Relaxed structures from a DFT study of a Ga vacancy near the interface of Al2O3 on GaN(0001)

They can include metastable forms and reference structures, such as a clean host or a free molecule. Learned potentials proposed many of the starting structures, and made any amorphous part.

A periodic cell (Al52Ga74H4N75O79, charge -3), relaxed in r2SCAN:
284
Lattice="11.4785 0 0 -0.4415 11.47 0 -0.3313 -0.3754 23.6772" pbc="T T T"
N 7.874 5.493 0.009
N 0.803 10.088 0.046
N 8.755 2.456 0.115
N 2.521 4.006 0.063
N 10.962 4.784 0.145
N 6.961 8.572 0.128
N 6.551 0.183 0.24
N 0.344 1.685 0.206
N 4.753 6.267 0.162
N 1.69 7.057 0.24
N 3.917 9.373 0.189
N 10.049 7.832 0.301
N 9.163 10.886 0.295
Ga 5.173 1.503 0.703
Ga 2.169 2.213 0.739
Ga 7.36 3.749 0.687
Ga 10.486 3.008 0.798
Ga 4.324 4.482 0.809
Ga 1.244 5.251 0.825
Ga 9.566 6.004 0.84
Ga 6.547 6.754 0.833
Ga 5.672 9.829 0.847
Ga 2.565 10.625 0.78
Ga 10.976 11.334 0.824
Ga 8.308 0.733 0.873
Ga 3.503 7.554 0.913
Ga 0.361 8.342 0.865
Ga 8.67 9.07 0.918
N 4.279 4.316 2.649
N 5.216 1.419 2.676
N 2.085 2.203 2.691
N 10.507 2.97 2.741
N 7.411 3.725 2.671
N 6.719 6.837 2.671
N 3.322 7.688 2.739
N 2.54 10.673 2.726
N 8.301 0.699 2.795
N 1.238 5.266 2.754
N 9.648 5.995 2.775
N 0.318 8.336 2.788
N 8.729 9.124 2.829
N 5.658 9.859 2.773
N 10.958 11.378 2.757
Ga 3.443 0.972 3.339
Ga 5.626 3.256 3.323
Ga 6.514 0.172 3.374
Ga 0.36 1.696 3.369
Ga 8.724 2.498 3.377
Ga 2.603 4.011 3.352
Ga 10.971 4.754 3.396
Ga 7.809 5.523 3.355
Ga 1.72 7.056 3.392
Ga 10.037 7.802 3.389
Ga 6.931 8.521 3.399
Ga 3.869 9.331 3.37
Ga 0.812 10.104 3.398
Ga 9.188 10.887 3.409
N 6.525 0.183 5.334
N 3.428 0.951 5.315
N 0.349 1.694 5.337
N 8.744 2.474 5.343
N 5.654 3.221 5.304
N 2.54 3.986 5.331
N 7.862 5.513 5.326
N 3.868 9.38 5.341
N 10.954 4.748 5.361
N 1.654 7.049 5.359
N 10.058 7.811 5.355
N 6.974 8.599 5.361
N 0.787 10.111 5.357
N 9.191 10.889 5.366
N 4.764 6.303 5.585
Ga 5.193 1.459 5.941
Ga 7.4 3.75 5.948
Ga 4.33 4.538 5.884
Ga 6.51 6.791 5.917
Ga 3.454 7.558 5.911
Ga -0.081 -0.083 5.991
Ga 8.289 0.685 5.962
Ga 2.113 2.218 5.967
Ga 10.512 2.967 5.978
Ga 1.244 5.269 5.981
Ga 9.61 6.022 5.958
Ga 0.347 8.319 5.978
Ga 8.738 9.091 5.967
Ga 5.635 9.862 5.953
Ga 2.554 10.637 5.966
N 8.294 0.673 7.929
N 5.178 1.446 7.906
N 2.091 2.2 7.947
N 7.416 3.74 7.918
N 4.307 4.474 7.897
N 9.617 6.02 7.927
N 6.582 6.826 7.928
N 3.397 7.605 7.932
N 8.769 9.1 7.936
N 5.633 9.884 7.921
N 2.53 10.642 7.933
N -0.073 -0.093 7.96
N 10.518 2.952 7.955
N 1.22 5.262 7.977
N 0.338 8.319 7.951
Ga 4.768 6.303 8.377
Ga 6.51 0.2 8.55
Ga 8.734 2.457 8.539
Ga 5.63 3.233 8.502
Ga 2.577 3.979 8.537
Ga 6.981 8.615 8.51
Ga 3.859 9.367 8.534
Ga 3.424 0.938 8.575
Ga 0.351 1.671 8.621
Ga 10.912 4.752 8.57
Ga 7.847 5.534 8.553
Ga 1.677 7.064 8.568
Ga 10.063 7.79 8.575
Ga 0.794 10.085 8.603
Ga 9.195 10.882 8.571
N 5.632 3.252 10.447
N 4.781 6.324 10.374
N 6.486 0.256 10.512
N 3.398 0.929 10.547
N 8.738 2.454 10.49
N 2.595 3.976 10.517
N 7.818 5.531 10.534
N 10.068 7.755 10.547
N 6.99 8.678 10.458
N 3.854 9.387 10.493
N 9.218 10.889 10.529
N 0.344 1.636 10.635
N 10.873 4.744 10.563
N 1.69 7.03 10.576
N 0.803 10.022 10.583
Ga 7.389 3.722 11.049
Ga 4.377 4.573 11.039
Ga 1.223 5.218 10.998
Ga 6.501 6.873 11.036
Ga 10.473 2.93 11.134
Ga 3.496 7.583 11.052
Ga 8.772 9.112 11.084
Ga 5.632 9.929 11.056
Ga 8.279 0.67 11.172
Ga 5.143 1.525 11.171
Ga 2.122 2.218 11.196
Ga 0.34 8.239 11.247
Ga 2.539 10.616 11.204
Ga 9.534 6.02 11.268
Ga -0.511 11.271 11.288
H 8.316 0.611 12.707
O 1.09 5.024 12.839
O 6.573 7.378 12.823
O 7.305 3.376 12.883
O 4.746 4.772 12.917
O 3.877 7.514 12.875
O 9.066 8.963 12.923
O 5.341 10.004 12.883
O 4.786 1.929 12.961
O 1.834 2.449 13.044
O 10.387 3 13.087
O 9.03 6.133 13.145
O -0.254 10.696 13.089
O 2.554 10.845 13.104
O 0.217 7.856 13.174
Al 8.128 7.668 13.645
Al 5.592 3.314 13.744
Al 0.506 3.582 13.784
Al 5.29 8.381 13.791
Al 8.718 2.908 13.881
Al 4.016 6.077 13.901
Al 0.825 6.374 13.934
Al 4.169 10.893 13.938
Al 10.56 9.196 14.064
Al 1.119 11.147 14.297
Al 2.841 2.403 14.523
O 8.625 1.333 14.741
O -0.298 5.235 14.833
O 2.418 6.204 14.754
O 6.96 8.617 14.846
Al 9.333 5.742 14.923
O 5.509 0.473 15.029
O 4.116 3.584 15.017
O 4.249 9.417 14.971
O 0.388 0.802 15.128
O 5.074 6.857 15.052
O 9.649 7.633 15.108
O 3.018 0.762 15.243
O 6.636 2.981 15.235
O 8.963 4.019 15.183
O 0.705 9.646 15.24
O 9.429 10.248 15.209
Al 10.122 0.506 15.343
O 1.353 3.15 15.353
Al 7.002 1.179 15.594
O 7.514 5.939 15.656
Al 7.952 9.637 15.938
Al 6.489 7.317 16.121
Al 7.451 4.22 16.3
Al 4.472 0.85 16.523
Al 2.412 6.494 16.504
Al 0.61 1.959 16.611
Al -0.17 5.06 16.638
O 7.24 11.09 16.55
Al 4.342 3.957 16.748
Al 4.063 9.158 16.663
O 10.3 1.438 16.813
O 2.572 8.222 16.828
O 9.718 5.831 16.945
O 0.741 6.487 16.906
Al 0.971 9.122 16.896
Al 9.618 7.618 17.029
O 7.962 8.269 17.074
O 6.143 1.44 17.216
O 3.813 2.372 17.336
O 5.321 8.053 17.342
O 5.924 4.519 17.388
O 3.227 5.221 17.4
O 10.762 8.916 17.436
O -0.029 3.535 17.489
O 3.972 10.751 17.455
O 8.511 3.818 17.769
Al 9.576 2.462 18.019
Al 7.151 0.367 18.08
O 1.445 1.327 18.052
O 1.551 9.855 18.476
O 8.502 1.191 18.748
Al 9.066 5.364 18.694
O 9.696 7.231 18.985
Al 3.396 2.351 19.069
Al 5.069 7.684 19.07
Al 10.263 9.3 19.134
Al 1.528 -0.014 19.198
Al 5.913 4.661 19.239
O 5.901 10.799 19.248
O 2.149 3.668 19.314
O 8.668 10.124 19.311
O -0.635 11.011 19.339
Al 0.32 3.475 19.381
O 10.734 4.978 19.384
Al 2.93 5.325 19.379
O 4.648 6.014 19.388
O 3.738 8.816 19.39
Al 4.082 10.653 19.367
O 10.574 2.197 19.496
O 1.682 6.645 19.456
O 3.387 0.603 19.564
Al 9.861 0.503 19.684
O 4.86 3.275 19.693
O 7.561 5.223 19.701
Al 1.94 8.45 19.658
Al -0.195 6.667 19.815
O 6.505 8.1 19.919
Al 7.114 9.692 19.866
O 0.115 8.489 20.069
O 1.585 -0.273 21.137
O 6.766 2.101 21.316
O 0.544 3.656 21.284
O 3.065 5.127 21.279
O 3.964 10.621 21.308
O 9.327 0.624 21.409
O 3.392 2.285 21.49
O 5.82 4.798 21.495
O 10.765 6.306 21.54
O 2.043 8.665 21.463
Al 5.281 2.95 21.608
O 8.99 3.858 21.566
O 7.251 9.769 21.622
Al 3.159 0.458 21.718
Al 7.622 5.143 21.691
O 8.029 6.939 21.71
O 4.824 7.648 21.705
O 10.028 9.265 21.723
Al 0.484 9.604 21.797
Al 8.366 2.141 21.918
Al 2.239 3.651 21.887
Al 6.631 8.077 21.908
Al 10.62 4.517 21.966
Al 4.479 5.902 22.014
Al 3.665 9.005 22.041
Al 9.632 7.526 22.165
Al 8.768 10.479 22.166
H 6.262 -0.223 22.898
H -0.008 1.289 22.863
H 1.359 6.705 22.899
N 5.274 2.869 23.61
N 3.1 0.523 23.659

A periodic cell (Al52Ga74H4N75O79, charge -2, net moment 1 μB), relaxed in r2SCAN:
284
Lattice="11.4785 0 0 -0.4415 11.47 0 -0.3313 -0.3754 23.6772" pbc="T T T"
N 7.872 5.493 0.009
N 0.803 10.084 0.045
N 8.75 2.455 0.111
N 2.517 4.002 0.063
N 10.959 4.783 0.14
N 6.965 8.571 0.127
N 6.547 0.179 0.238
N 0.342 1.683 0.2
N 4.759 6.258 0.154
N 1.694 7.055 0.25
N 3.916 9.363 0.191
N 10.051 7.83 0.3
N 9.163 10.887 0.291
Ga 5.171 1.499 0.697
Ga 2.166 2.204 0.728
Ga 7.357 3.747 0.681
Ga 10.481 3.005 0.788
Ga 4.319 4.467 0.792
Ga 1.237 5.238 0.82
Ga 9.566 6 0.831
Ga 6.559 6.755 0.816
Ga 3.515 7.544 0.832
Ga 5.68 9.828 0.839
Ga 2.561 10.623 0.764
Ga 10.973 11.334 0.816
Ga 8.308 0.733 0.865
Ga 0.356 8.345 0.852
Ga 8.676 9.074 0.909
N 4.263 4.336 2.644
N 5.208 1.427 2.673
N 2.089 2.183 2.684
N 10.504 2.965 2.734
N 7.403 3.73 2.668
N 6.692 6.848 2.667
N 3.289 7.715 2.707
N 2.55 10.635 2.722
N 8.302 0.699 2.788
N 1.229 5.253 2.754
N 9.636 5.999 2.77
N 0.353 8.325 2.783
N 8.745 9.119 2.822
N 5.668 9.863 2.77
N 10.963 11.37 2.752
Ga 3.445 0.96 3.341
Ga 5.62 3.267 3.325
Ga 6.52 0.187 3.376
Ga 0.355 1.692 3.37
Ga 8.719 2.499 3.376
Ga 2.591 3.988 3.357
Ga 10.951 4.744 3.398
Ga 7.794 5.526 3.356
Ga 1.672 7.013 3.426
Ga 10.045 7.796 3.392
Ga 6.95 8.53 3.403
Ga 3.906 9.375 3.402
Ga 0.808 10.106 3.409
Ga 9.189 10.889 3.41
N 6.522 0.186 5.331
N 3.426 0.945 5.31
N 0.347 1.693 5.333
N 8.74 2.476 5.338
N 5.646 3.229 5.299
N 2.536 3.984 5.328
N 7.852 5.519 5.321
N 10.061 7.811 5.35
N 3.869 9.375 5.344
N 10.947 4.748 5.358
N 1.655 7.045 5.364
N 6.974 8.601 5.357
N 0.787 10.108 5.357
N 9.19 10.889 5.362
N 4.748 6.316 5.5
Ga 5.19 1.464 5.943
Ga 7.396 3.752 5.947
Ga 4.324 4.551 5.882
Ga 6.493 6.794 5.915
Ga 3.452 7.557 5.944
Ga -0.084 -0.082 5.997
Ga 8.289 0.688 5.964
Ga 2.11 2.214 5.971
Ga 10.508 2.966 5.981
Ga 1.235 5.259 5.992
Ga 9.602 6.023 5.961
Ga 0.343 8.32 5.99
Ga 8.739 9.092 5.971
Ga 5.642 9.867 5.963
Ga 2.55 10.639 5.977
N 8.293 0.674 7.926
N 5.176 1.45 7.903
N 2.092 2.201 7.944
N 7.414 3.742 7.912
N 4.307 4.49 7.887
N 9.612 6.022 7.924
N 6.566 6.825 7.916
N 3.401 7.602 7.936
N 8.768 9.099 7.933
N 5.632 9.886 7.921
N 2.53 10.64 7.934
N -0.074 -0.092 7.96
N 10.517 2.953 7.952
N 1.217 5.262 7.976
N 0.339 8.318 7.953
Ga 4.767 6.304 8.418
Ga 8.732 2.458 8.54
Ga 5.628 3.239 8.501
Ga 2.578 3.98 8.539
Ga 6.979 8.614 8.512
Ga 3.86 9.37 8.543
Ga 6.51 0.205 8.553
Ga 3.424 0.94 8.581
Ga 0.35 1.672 8.626
Ga 10.906 4.752 8.575
Ga 7.841 5.536 8.552
Ga 1.674 7.063 8.579
Ga 10.061 7.79 8.581
Ga 0.792 10.086 8.611
Ga 9.193 10.883 8.575
N 5.631 3.255 10.441
N 4.78 6.326 10.388
N 6.486 0.257 10.511
N 3.398 0.931 10.547
N 8.738 2.455 10.487
N 2.596 3.977 10.514
N 7.816 5.534 10.529
N 10.068 7.756 10.547
N 6.99 8.676 10.456
N 3.854 9.387 10.495
N 9.217 10.891 10.53
N 0.344 1.638 10.634
N 10.873 4.745 10.562
N 1.691 7.032 10.577
N 0.803 10.023 10.585
Ga 7.389 3.724 11.049
Ga 4.377 4.57 11.049
Ga 1.223 5.218 11.001
Ga 6.504 6.874 11.048
Ga 10.473 2.931 11.138
Ga 3.493 7.587 11.066
Ga 8.772 9.114 11.088
Ga 5.633 9.929 11.059
Ga 8.279 0.672 11.176
Ga 5.145 1.527 11.171
Ga 2.123 2.219 11.201
Ga 2.539 10.618 11.208
Ga 9.532 6.021 11.27
Ga 0.338 8.24 11.252
Ga -0.511 11.274 11.293
H 8.316 0.616 12.71
O 1.094 5.027 12.839
O 6.577 7.382 12.827
O 7.31 3.376 12.881
O 4.755 4.776 12.916
O 3.878 7.514 12.882
O 9.069 8.966 12.924
O 5.343 10.003 12.883
O 4.79 1.932 12.958
O 1.835 2.453 13.047
O 10.391 3.002 13.086
O 9.032 6.135 13.143
O -0.251 10.704 13.093
O 2.557 10.846 13.102
O 0.22 7.858 13.174
Al 5.597 3.315 13.743
Al 8.133 7.672 13.651
Al 0.508 3.586 13.788
Al 5.293 8.383 13.796
Al 8.722 2.908 13.882
Al 4.02 6.074 13.908
Al 0.83 6.377 13.935
Al 4.172 10.896 13.937
Al 10.564 9.201 14.067
Al 1.126 11.149 14.301
Al 2.842 2.407 14.527
O 8.637 1.336 14.748
O -0.296 5.238 14.832
O 2.421 6.204 14.757
Al 9.335 5.742 14.92
O 6.963 8.619 14.85
O 5.519 0.473 15.024
O 4.117 3.594 15.01
O 4.25 9.42 14.972
O 0.399 0.8 15.145
O 5.077 6.858 15.057
O 9.65 7.632 15.108
O 3.026 0.761 15.239
O 6.64 2.982 15.234
O 8.968 4.02 15.184
O 0.711 9.644 15.24
O 9.435 10.249 15.214
Al 10.131 0.506 15.353
O 1.355 3.153 15.359
Al 7.01 1.18 15.594
O 7.519 5.941 15.657
Al 7.956 9.64 15.941
Al 6.494 7.319 16.123
Al 7.456 4.221 16.298
Al 4.482 0.848 16.514
Al 2.416 6.494 16.507
Al 0.617 1.964 16.622
Al -0.167 5.061 16.636
O 7.245 11.093 16.554
Al 4.346 3.962 16.74
Al 4.066 9.159 16.662
O 10.312 1.433 16.829
O 2.578 8.221 16.836
O 0.744 6.486 16.91
Al 0.976 9.12 16.895
O 9.722 5.831 16.953
Al 9.621 7.618 17.026
O 7.966 8.272 17.079
O 6.144 1.441 17.214
O 3.814 2.373 17.313
O 5.324 8.055 17.345
O 5.925 4.522 17.386
O 3.232 5.222 17.407
O 10.769 8.912 17.437
O -0.029 3.54 17.496
O 3.974 10.753 17.457
O 8.51 3.819 17.771
Al 9.573 2.462 18.022
Al 7.15 0.37 18.081
O 1.473 1.356 18.081
O 1.556 9.858 18.478
Al 9.065 5.364 18.694
O 8.499 1.192 18.753
Al 3.359 2.34 19.028
O 9.7 7.234 18.994
Al 5.072 7.682 19.068
Al 10.267 9.3 19.129
Al 1.53 -0.015 19.204
Al 5.906 4.65 19.23
O 5.904 10.798 19.249
O 2.141 3.674 19.323
O 8.674 10.125 19.323
O -0.631 11.014 19.331
Al 0.315 3.475 19.383
O 10.725 4.975 19.405
Al 2.93 5.323 19.376
O 4.649 6.014 19.404
O 3.743 8.816 19.405
Al 4.086 10.655 19.364
O 10.571 2.197 19.5
O 1.681 6.646 19.459
O 3.391 0.603 19.579
Al 9.862 0.503 19.682
O 4.835 3.272 19.683
O 7.554 5.219 19.702
Al 1.943 8.45 19.657
Al -0.193 6.668 19.816
O 6.504 8.099 19.925
Al 7.115 9.691 19.862
O 0.118 8.497 20.077
O 1.585 -0.277 21.14
O 6.756 2.093 21.317
O 0.54 3.645 21.292
O 3.058 5.128 21.286
O 3.972 10.622 21.317
O 9.328 0.626 21.41
O 3.395 2.283 21.514
O 5.819 4.784 21.499
O 10.776 6.31 21.549
O 2.045 8.658 21.469
Al 5.266 2.94 21.591
O 8.983 3.855 21.568
O 7.251 9.768 21.622
Al 3.162 0.458 21.705
Al 7.618 5.138 21.677
O 8.03 6.933 21.713
O 4.828 7.645 21.717
O 10.029 9.264 21.732
Al 0.482 9.598 21.784
Al 8.36 2.136 21.908
Al 2.236 3.646 21.88
Al 6.635 8.076 21.898
Al 10.616 4.516 21.952
Al 4.485 5.895 21.991
Al 3.67 9.004 22.027
Al 9.633 7.525 22.159
Al 8.768 10.479 22.158
H 6.256 -0.224 22.895
H -0.012 1.287 22.857
H 1.356 6.698 22.908
N 5.271 2.865 23.612
N 3.1 0.514 23.659

A periodic cell (Al52Ga74H4N75O79, charge -1), relaxed in r2SCAN:
284
Lattice="11.4785 0 0 -0.4415 11.47 0 -0.3313 -0.3754 23.6772" pbc="T T T"
N 7.858 5.483 0.007
N 0.808 10.092 0.04
N 8.759 2.451 0.117
N 10.946 4.784 0.128
N 6.962 8.546 0.13
N 6.584 0.141 0.215
N 4.73 6.217 0.209
N 1.676 7.068 0.23
N 3.916 9.353 0.184
N 0.399 1.708 0.267
N 10.041 7.828 0.296
N 9.186 10.889 0.289
Ga 2.267 2.245 0.601
Ga 5.211 1.44 0.656
Ga 7.345 3.741 0.657
Ga 4.266 4.409 0.666
Ga 2.57 10.619 0.747
Ga 10.488 3.019 0.773
Ga 1.23 5.258 0.763
Ga 9.549 6.005 0.819
Ga 6.547 6.737 0.83
Ga 0.345 8.353 0.847
Ga 5.675 9.8 0.835
Ga 10.995 11.34 0.799
Ga 8.323 0.72 0.858
Ga 3.481 7.553 0.905
Ga 8.669 9.07 0.899
N 2.78 2.548 2.489
N 3.937 3.735 2.498
N 5.321 1.327 2.644
N 10.483 3.007 2.735
N 7.338 3.729 2.66
N 1.171 5.335 2.719
N 6.645 6.801 2.68
N 3.297 7.679 2.739
N 2.533 10.706 2.705
N 10.982 11.41 2.749
N 8.335 0.694 2.787
N 9.603 6.007 2.763
N 0.285 8.383 2.776
N 8.707 9.116 2.815
N 5.657 9.826 2.764
Ga 3.563 0.945 3.33
Ga 5.622 3.112 3.325
Ga 6.574 0.104 3.383
Ga 8.658 2.503 3.379
Ga 10.917 4.801 3.41
Ga 7.775 5.526 3.365
Ga 1.664 7.131 3.395
Ga 10.015 7.811 3.391
Ga 6.91 8.487 3.4
Ga 3.871 9.321 3.369
Ga 0.824 10.126 3.409
Ga 9.173 10.856 3.414
Ga 0.065 1.655 3.491
Ga 2.445 4.228 3.521
N 6.526 0.174 5.333
N 3.421 0.958 5.29
N 8.726 2.477 5.335
N 5.62 3.217 5.277
N 7.838 5.511 5.325
N 3.856 9.378 5.331
N 0.329 1.71 5.354
N 2.504 4.022 5.392
N 10.931 4.764 5.362
N 1.628 7.06 5.354
N 10.041 7.816 5.351
N 6.958 8.589 5.356
N 0.779 10.121 5.354
N 9.186 10.889 5.361
N 4.737 6.287 5.476
Ga 4.33 4.547 5.934
Ga 6.472 6.786 5.919
Ga 3.444 7.548 5.91
Ga 8.281 0.682 5.981
Ga 5.191 1.446 5.954
Ga 2.115 2.215 5.978
Ga 10.473 3.004 6.016
Ga 7.376 3.753 5.955
Ga 1.19 5.313 6.045
Ga 9.576 6.038 5.974
Ga 0.326 8.33 5.993
Ga 8.716 9.087 5.979
Ga 5.625 9.854 5.964
Ga 2.548 10.634 5.97
Ga 10.942 11.365 6.025
N 8.281 0.674 7.934
N 5.165 1.447 7.901
N 2.078 2.201 7.935
N 7.394 3.737 7.914
N 4.298 4.482 7.905
N 9.594 6.024 7.93
N 6.55 6.824 7.915
N 3.39 7.595 7.915
N 8.751 9.102 7.936
N 5.62 9.886 7.921
N 2.516 10.641 7.925
N -0.09 -0.091 7.965
N 10.499 2.961 7.96
N 1.195 5.272 7.999
N 0.323 8.323 7.953
Ga 4.752 6.31 8.43
Ga 5.616 3.228 8.524
Ga 2.56 3.984 8.546
Ga 6.963 8.613 8.521
Ga 3.847 9.363 8.535
Ga 6.495 0.2 8.568
Ga 3.413 0.932 8.58
Ga 0.331 1.673 8.63
Ga 8.715 2.457 8.557
Ga 10.884 4.762 8.601
Ga 7.822 5.537 8.562
Ga 1.667 7.077 8.589
Ga 10.046 7.795 8.591
Ga 0.781 10.086 8.618
Ga 9.177 10.88 8.594
N 4.768 6.327 10.39
N 6.465 0.266 10.525
N 3.384 0.923 10.538
N 8.728 2.455 10.495
N 5.617 3.246 10.459
N 2.586 3.977 10.507
N 7.801 5.532 10.535
N 10.052 7.756 10.548
N 6.974 8.68 10.461
N 3.841 9.385 10.482
N 9.202 10.892 10.541
N 0.323 1.634 10.619
N 10.861 4.746 10.573
N 1.683 7.033 10.578
N 0.785 10.021 10.584
Ga 1.214 5.219 11.007
Ga 7.379 3.723 11.057
Ga 4.366 4.573 11.053
Ga 6.491 6.876 11.059
Ga 3.484 7.591 11.072
Ga 8.756 9.113 11.101
Ga 5.614 9.932 11.068
Ga 8.262 0.673 11.192
Ga 5.11 1.528 11.194
Ga 2.103 2.211 11.168
Ga 10.465 2.93 11.152
Ga 2.524 10.606 11.206
Ga 9.52 6.024 11.281
Ga 0.323 8.236 11.257
Ga -0.523 11.27 11.307
H 8.296 0.614 12.726
O 1.105 5.01 12.84
O 6.575 7.388 12.834
O 7.305 3.347 12.879
O 4.783 4.795 12.905
O 3.886 7.528 12.881
O 9.067 8.965 12.931
O 5.317 10.023 12.884
O 4.683 1.987 12.986
O 1.83 2.413 12.998
O 10.407 2.993 13.095
O 9.034 6.132 13.146
O -0.258 10.705 13.106
O 2.542 10.813 13.087
O 0.211 7.837 13.16
Al 8.133 7.669 13.661
Al 5.607 3.334 13.753
Al 0.552 3.553 13.782
Al 5.294 8.408 13.799
Al 8.733 2.906 13.89
Al 4.044 6.085 13.898
Al 0.844 6.369 13.931
Al 4.137 10.913 13.965
Al 10.565 9.19 14.08
Al 1.132 11.097 14.315
Al 2.952 2.351 14.396
O 2.443 6.193 14.736
O 8.675 1.335 14.757
O 6.964 8.632 14.847
O -0.266 5.242 14.852
Al 9.359 5.745 14.922
O 5.567 0.482 14.998
O 4.146 3.599 14.99
O 4.259 9.434 14.98
O 5.077 6.868 15.067
O 9.636 7.638 15.107
O 0.463 0.748 15.216
O 3.112 0.705 15.175
O 6.665 2.978 15.223
O 8.966 4.037 15.174
O 0.707 9.567 15.224
O 9.45 10.266 15.224
O 1.447 3.099 15.297
Al 10.182 0.522 15.375
Al 7.046 1.181 15.588
O 7.53 5.959 15.667
Al 7.966 9.651 15.928
Al 6.499 7.335 16.123
Al 7.451 4.235 16.278
Al 4.523 0.851 16.496
Al 2.463 6.52 16.47
Al 0.692 2.025 16.617
O 7.257 11.096 16.553
Al 4.321 3.958 16.717
Al -0.112 5.164 16.653
Al 4.098 9.181 16.669
O 10.358 1.563 16.791
O 0.752 6.675 16.805
O 2.647 8.22 16.837
Al 0.959 8.958 16.868
O 9.747 5.847 16.957
Al 9.594 7.629 17.03
O 7.955 8.293 17.081
O 6.166 1.452 17.206
O 3.817 2.361 17.287
O 5.906 4.52 17.352
O 3.18 5.203 17.393
O 5.349 8.074 17.351
O 10.735 8.919 17.431
O 0.173 3.653 17.478
O 4.008 10.77 17.465
O 8.503 3.837 17.757
Al 9.502 2.445 18.014
Al 7.137 0.35 18.072
O 1.524 1.407 18.125
O 1.541 9.816 18.442
O 8.496 1.162 18.74
Al 9.055 5.373 18.693
Al 3.322 2.308 18.988
O 9.676 7.23 19.001
Al 5.079 7.677 19.06
Al 10.278 9.323 19.113
Al 1.548 -0.042 19.17
Al 5.892 4.638 19.186
Al 0.315 3.492 19.345
O 5.92 10.785 19.257
O -0.622 11.04 19.288
O 10.554 2.225 19.443
O 2.165 3.674 19.411
O 10.712 4.983 19.394
Al 2.931 5.343 19.36
O 4.651 6.007 19.357
O 1.652 6.643 19.418
O 3.746 8.803 19.407
O 8.691 10.13 19.359
Al 4.108 10.634 19.367
O 3.407 0.576 19.584
Al 1.94 8.445 19.642
Al 9.876 0.514 19.678
O 4.838 3.252 19.657
O 7.531 5.207 19.695
Al -0.217 6.676 19.82
O 6.497 8.095 19.943
Al 7.129 9.68 19.874
O 0.107 8.502 20.074
O 1.591 -0.298 21.117
O 6.757 2.074 21.321
O 0.498 3.631 21.262
O 3.053 5.178 21.265
O 3.991 10.592 21.307
O 9.351 0.636 21.412
O 3.406 2.274 21.498
Al 5.259 2.924 21.541
O 5.793 4.769 21.517
O 10.768 6.308 21.548
O 2.042 8.637 21.46
O 8.965 3.85 21.562
O 7.262 9.756 21.637
Al 3.183 0.437 21.651
Al 2.225 3.658 21.733
Al 7.595 5.129 21.661
O 8.024 6.917 21.712
O 4.828 7.615 21.741
O 10.038 9.259 21.744
Al 0.486 9.586 21.774
Al 8.36 2.133 21.906
Al 10.597 4.515 21.93
Al 6.632 8.061 21.9
Al 4.471 5.882 22.033
Al 3.667 8.979 22.024
Al 8.782 10.477 22.149
Al 9.624 7.522 22.154
H 6.305 -0.284 22.874
H 0.056 1.323 22.92
H 1.353 6.728 22.888
N 3.135 0.492 23.606
N 5.27 2.83 23.606
N 2.164 3.661 23.613
